Relaxed point defects in BiSb3Sc4 (Pm-3m)

Each is one defect in a periodic cell, named by the atoms that it adds and removes. Nearby atoms may have rearranged, and its site needn't be the most stable one. Unless it was free, the lattice is the bulk crystal's, which may come from another functional.

One interstitial H atom (Bi4HSb12Sc16), relaxed in r2SCAN with the lattice free:
33
Lattice="-5.8886 -5.9173 -5.9173 -5.9173 -5.8885 5.9173 -5.9173 5.9173 -5.8885" pbc="T T T"
Sc -8.878 -2.958 -8.856
Sc -11.844 -0.065 -8.845
Sb -8.887 -0.002 -8.847
Sb -8.887 -3.018 -5.9
Sc -11.826 -2.809 -5.908
Sc -8.889 -0.065 -5.891
Sb -8.817 2.872 -5.86
Bi -5.927 -0.018 -5.764
Bi -12.059 -5.691 -5.675
Sb -8.887 -5.916 -3.002
Sb -5.957 -3.045 -3.029
Sc -8.878 -8.873 -2.942
Sc -8.904 -2.955 -2.939
Sc -2.983 -2.962 -2.946
Sb -11.86 -2.946 -2.93
Sc -11.797 0.01 -2.928
Sb -8.844 0.001 -2.93
Sb -5.946 2.9 -2.93
Sc -11.826 -5.924 -2.793
Sc -5.824 -0.12 -2.725
H -4.764 -1.181 -1.165
Sc -5.824 -2.741 -0.104
Sc -3.204 -0.12 -0.104
Sc -11.844 -8.861 -0.049
Sb -8.887 -8.863 0.014
Sc -8.889 -5.907 -0.049
Bi -5.927 -5.78 -0.002
Sc -11.797 -2.944 0.027
Sb -8.844 -2.946 0.017
Sc -9.053 -0.007 0.009
Bi -0.165 -0.018 -0.002
Sb -8.817 -5.876 2.888
Sb -5.946 -2.946 2.916
